Relaxed structures: P63/mmc InGaO3(0001) on Fm-3m CaS(100)

10 cells of InGaO3(0001) on 6 of CaS(100), with [41-50] along [01-3]; the film is strained by +2.7% and −1.2% in the plane and −0.6% along its normal. The learned potential PET-MAD placed the film on the substrate, for up to three pairs of terminations. DFT then relaxed up to 6 Å on each side of the interface, with the rest of the substrate held and the rest of the film rigid, and the same atoms of each slab alone.

The interface (42 Ca, 30 Ga, 30 In, 90 O and 42 S atoms), relaxed in r2SCAN+rVV10:
234
Lattice="4.0193 8.0386 0 -8.0386 8.0386 0 0 0 51.2" pbc="T T F"
S -2.006 2.008 6.511
S -6.026 6.027 6.511
S -2.006 6.027 6.511
S 2.013 6.027 6.511
S -6.026 10.046 6.511
S -2.006 10.046 6.511
Ca -4.016 4.017 6.593
Ca 0.003 4.017 6.593
Ca -8.035 8.036 6.593
Ca -4.016 8.036 6.593
Ca 0.003 8.036 6.593
Ca -4.016 12.055 6.593
S 0 -0.001 9.386
Ca -2.007 2.009 9.351
S -4.019 4.019 9.386
S 0 4.019 9.386
Ca -6.027 6.028 9.351
Ca -2.007 6.028 9.351
Ca 2.012 6.028 9.351
S -4.019 8.038 9.386
S 0 8.038 9.386
Ca -6.027 10.047 9.351
Ca -2.007 10.047 9.351
S -4.019 12.057 9.386
Ca 0 0 12.209
S -2.01 2.01 12.209
Ca -4.019 4.019 12.209
Ca 0 4.019 12.209
S -6.029 6.029 12.209
S -2.01 6.029 12.209
S 2.01 6.029 12.209
Ca -4.019 8.039 12.209
Ca 0 8.039 12.209
S -6.029 10.048 12.209
S -2.01 10.048 12.209
Ca -4.019 12.058 12.209
S 0 0 15.051
Ca -2.01 2.01 15.051
S -4.019 4.019 15.051
S 0 4.019 15.051
Ca -6.029 6.029 15.051
Ca -2.01 6.029 15.051
Ca 2.01 6.029 15.051
S -4.019 8.039 15.051
S 0 8.039 15.051
Ca -6.029 10.048 15.051
Ca -2.01 10.048 15.051
S -4.019 12.058 15.051
Ca 0 0 17.893
S -2.01 2.01 17.893
Ca -4.019 4.019 17.893
Ca 0 4.019 17.893
S -6.029 6.029 17.893
S -2.01 6.029 17.893
S 2.01 6.029 17.893
Ca -4.019 8.039 17.893
Ca 0 8.039 17.893
S -6.029 10.048 17.893
S -2.01 10.048 17.893
Ca -4.019 12.058 17.893
S 0.004 0.037 20.693
Ca -1.991 2.023 20.728
Ca -1.987 6.02 20.717
Ca 2.026 6.035 20.677
S -4.001 7.989 20.683
Ca -6.037 10.07 20.721
S -4.011 12.024 20.728
Ca -2.04 14.032 20.733
S -3.986 4.004 20.763
S -0.028 4.044 20.801
S -0.008 8.062 20.773
Ca -2.026 10.032 20.774
S 2.129 6.191 23.322
Ca -4.103 7.958 23.433
Ca -7.959 8.005 23.508
S -6.09 9.997 23.471
S -2.036 14.002 23.53
Ca -0.148 12.002 23.588
Ca 0.077 8.073 23.686
S -2.05 9.937 23.679
Ca -4.038 11.988 23.696
Ca 0.275 4.19 23.789
S -1.858 2.161 23.887
S -1.937 6.003 23.995
O -3.943 7.597 25.672
O -3.606 4.004 25.78
O 1.385 5.026 25.769
O 0.789 8.338 25.83
O -4.432 10.935 25.791
Ga -3.197 5.847 25.986
Ga 1.187 10.283 25.999
Ga -3.92 9.286 26.25
Ga 1.107 6.684 26.646
Ga -5.83 11.736 26.693
O 1.17 2.464 27.727
O -2.285 2.582 27.781
O -3.095 5.95 27.86
O 0.172 5.498 27.989
O -6.363 6.81 28.021
O 2.358 7.368 27.962
O -0.74 8.38 28.134
O -3.928 9.205 28.076
O -1.528 11.547 28.057
O -4.835 12.409 28.148
In -0.427 3.34 28.864
In -3.694 4.062 28.92
In -2.821 12.937 28.923
In -4.517 7.279 29.021
In -7.712 8.01 29.013
In 1.137 8.877 29.042
In -1.285 6.567 29.097
In -1.992 9.75 29.106
In 1.961 5.686 29.338
In -5.247 10.526 29.287
O -0.913 1.417 29.94
O -1.79 4.585 29.978
O 1.321 3.814 30.148
O -4.958 5.444 30.08
O -2.687 7.84 30.112
O -5.875 8.675 30.089
O -0.08 10.295 30.116
O -3.386 11.081 30.134
O -4.172 14.262 30.128
O 0.615 7.083 30.183
Ga -0.96 1.396 32.045
O -0.407 3.253 32.047
Ga 1.451 3.807 32.045
O -3.622 4.057 32.047
Ga -1.764 4.611 32.045
Ga -4.98 5.415 32.045
O 2.005 5.664 32.047
O -1.21 6.468 32.047
Ga 0.647 7.023 32.045
O -4.426 7.272 32.047
Ga -2.568 7.826 32.045
O -7.641 8.076 32.047
Ga -5.784 8.63 32.045
O 1.201 8.88 32.047
O -2.014 9.684 32.047
Ga -0.157 10.238 32.045
O -5.23 10.488 32.047
Ga -3.372 11.042 32.045
O -2.818 12.899 32.047
Ga -4.176 14.257 32.045
O -0.98 1.415 33.995
O 1.431 3.826 33.995
O -1.784 4.63 33.995
O -5 5.434 33.995
O 0.627 7.042 33.995
O -2.588 7.846 33.995
O -5.803 8.649 33.995
O -0.177 10.257 33.995
O -3.392 11.061 33.995
O -4.196 14.276 33.995
In -0.436 3.283 35.035
In -3.651 4.087 35.035
In 1.976 5.694 35.035
In -1.24 6.498 35.035
In -4.455 7.302 35.035
In -7.671 8.106 35.035
In 1.172 8.91 35.035
In -2.044 9.714 35.035
In -5.259 10.518 35.035
In -2.848 12.929 35.035
O 0.911 1.936 36.075
O -2.304 2.74 36.075
O 0.108 5.151 36.075
O -3.108 5.955 36.075
O -6.323 6.759 36.075
O 2.519 7.563 36.075
O -0.696 8.367 36.075
O -3.912 9.171 36.075
O -1.5 11.582 36.075
O -4.715 12.386 36.075
Ga 0.89 1.957 38.024
Ga -2.326 2.76 38.024
O -0.468 3.315 38.024
O -3.683 4.119 38.024
Ga 0.086 5.172 38.024
O 1.944 5.726 38.024
Ga -3.13 5.976 38.024
O -1.271 6.53 38.024
Ga -6.345 6.78 38.024
O -4.487 7.334 38.024
Ga 2.497 7.584 38.024
O -7.702 8.138 38.024
Ga -0.718 8.387 38.024
O 1.14 8.942 38.024
Ga -3.933 9.191 38.024
O -2.075 9.745 38.024
O -5.291 10.549 38.024
Ga -1.522 11.603 38.024
Ga -4.737 12.407 38.024
O -2.879 12.961 38.024
O 0.898 1.926 39.934
O 0.095 5.141 39.934
O -6.336 6.749 39.934
O -0.709 8.357 39.934
O -1.513 11.572 39.934
O -2.279 2.744 40.01
O -3.083 5.96 40.01
O 2.544 7.567 40.01
O -3.887 9.175 40.01
O -4.691 12.39 40.01
In -0.398 3.297 40.934
In -1.202 6.513 40.934
In -7.633 8.121 40.934
In -2.006 9.728 40.934
In -2.809 12.944 40.934
In -3.695 4.058 41.076
In 1.932 5.666 41.076
In -4.498 7.273 41.076
In 1.129 8.881 41.076
In -5.302 10.489 41.076
O 1.397 3.803 42.021
O -5.034 5.41 42.021
O 0.593 7.018 42.021
O -5.838 8.626 42.021
O -0.211 10.234 42.021
O -0.922 1.423 42.123
O -1.725 4.638 42.123
O -2.529 7.854 42.123
O -3.333 11.069 42.123
O -4.137 14.285 42.123
Ga -0.564 1.496 43.905
Ga -1.367 4.712 43.905
Ga -2.171 7.927 43.905
Ga -2.975 11.143 43.905
Ga -3.779 14.358 43.905
O -0.893 3.122 44.612
O -1.697 6.337 44.612
O 3.93 7.945 44.612
O -2.501 9.553 44.612
O -3.305 12.768 44.612

The strained slab of P63/mmc InGaO3(0001) alone (30 Ga, 30 In and 90 O atoms), relaxed in r2SCAN+rVV10:
150
Lattice="4.0193 8.0386 0 -8.0386 8.0386 0 0 0 33.6" pbc="T T F"
O -3.236 4.227 7.252
O 2.391 5.835 7.252
O -4.04 7.443 7.251
O 1.587 9.05 7.252
O -4.844 10.658 7.251
Ga -3.568 5.853 7.95
Ga 2.059 7.46 7.951
Ga -4.372 9.068 7.951
Ga 1.255 10.676 7.951
Ga -5.176 12.284 7.951
O -2.337 2.725 9.715
O -3.141 5.941 9.714
O 2.486 7.549 9.715
O -3.945 9.156 9.714
O -4.748 12.372 9.714
O 0.178 5.17 9.802
O -6.253 6.778 9.802
O -0.626 8.386 9.802
O -7.057 9.993 9.802
O -1.43 11.601 9.802
In -0.365 3.305 10.75
In -1.169 6.521 10.75
In -7.6 8.129 10.75
In -1.973 9.736 10.75
In -2.777 12.952 10.75
In -3.66 4.067 10.91
In 1.967 5.674 10.91
In -4.464 7.282 10.91
In 1.163 8.89 10.911
In -5.268 10.498 10.91
O -0.973 1.407 11.823
O -1.777 4.622 11.823
O -2.58 7.838 11.823
O -3.384 11.053 11.823
O -4.188 14.268 11.823
O 1.467 3.829 11.901
O -4.964 5.437 11.901
O 0.663 7.045 11.901
O -5.768 8.653 11.901
O -0.141 10.26 11.901
Ga -0.936 1.386 13.809
O -0.383 3.243 13.81
Ga 1.475 3.797 13.809
O -3.598 4.047 13.81
Ga -1.74 4.601 13.809
Ga -4.956 5.405 13.809
O 2.029 5.655 13.81
O -1.187 6.458 13.81
Ga 0.671 7.013 13.809
O -4.402 7.262 13.81
Ga -2.544 7.817 13.809
O -7.617 8.066 13.81
Ga -5.76 8.621 13.809
O 1.225 8.87 13.81
O -1.99 9.674 13.81
Ga -0.133 10.228 13.809
O -5.206 10.478 13.81
Ga -3.348 11.032 13.809
O -2.794 12.889 13.81
Ga -4.152 14.248 13.809
O -0.956 1.405 15.758
O 1.455 3.817 15.758
O -1.76 4.62 15.758
O -4.976 5.424 15.758
O 0.651 7.032 15.758
O -2.564 7.836 15.758
O -5.779 8.64 15.758
O -0.153 10.247 15.758
O -3.368 11.051 15.758
O -4.172 14.267 15.758
In -0.412 3.273 16.798
In -3.627 4.077 16.798
In 2 5.685 16.798
In -1.216 6.488 16.798
In -4.431 7.292 16.798
In -7.647 8.096 16.798
In 1.196 8.9 16.798
In -2.02 9.704 16.798
In -5.235 10.508 16.798
In -2.823 12.919 16.798
O 0.936 1.926 17.839
O -2.28 2.73 17.839
O 0.132 5.141 17.839
O -3.084 5.945 17.839
O -6.299 6.749 17.839
O 2.543 7.553 17.839
O -0.672 8.357 17.839
O -3.888 9.161 17.839
O -1.476 11.572 17.839
O -4.691 12.376 17.839
Ga 0.914 1.947 19.788
Ga -2.302 2.751 19.788
O -0.444 3.305 19.788
O -3.659 4.109 19.788
Ga 0.11 5.162 19.788
O 1.968 5.716 19.788
Ga -3.106 5.966 19.788
O -1.247 6.52 19.788
Ga -6.321 6.77 19.788
O -4.463 7.324 19.788
Ga 2.521 7.574 19.788
O -7.678 8.128 19.788
Ga -0.694 8.378 19.788
O 1.164 8.932 19.788
Ga -3.909 9.181 19.788
O -2.051 9.736 19.788
O -5.267 10.54 19.788
Ga -1.498 11.593 19.788
Ga -4.713 12.397 19.788
O -2.855 12.951 19.788
O 0.922 1.916 21.698
O 0.118 5.131 21.698
O -6.312 6.739 21.698
O -0.685 8.347 21.698
O -1.489 11.562 21.698
O -2.255 2.734 21.774
O -3.059 5.95 21.774
O 2.568 7.557 21.774
O -3.863 9.165 21.774
O -4.667 12.381 21.774
In -0.374 3.288 22.698
In -1.178 6.503 22.698
In -7.609 8.111 22.698
In -1.982 9.719 22.698
In -2.786 12.934 22.698
In -3.671 4.048 22.84
In 1.956 5.656 22.84
In -4.474 7.264 22.84
In 1.153 8.871 22.84
In -5.278 10.479 22.84
O 1.421 3.793 23.785
O -5.01 5.401 23.785
O 0.617 7.008 23.785
O -5.814 8.616 23.785
O -0.187 10.224 23.785
O -0.898 1.413 23.886
O -1.701 4.628 23.886
O -2.505 7.844 23.886
O -3.309 11.059 23.886
O -4.113 14.275 23.886
Ga -0.54 1.487 25.669
Ga -1.343 4.702 25.669
Ga -2.147 7.917 25.669
Ga -2.951 11.133 25.669
Ga -3.755 14.348 25.669
O -0.869 3.112 26.375
O -1.673 6.328 26.375
O 3.954 7.935 26.375
O -2.477 9.543 26.375
O -3.281 12.758 26.375
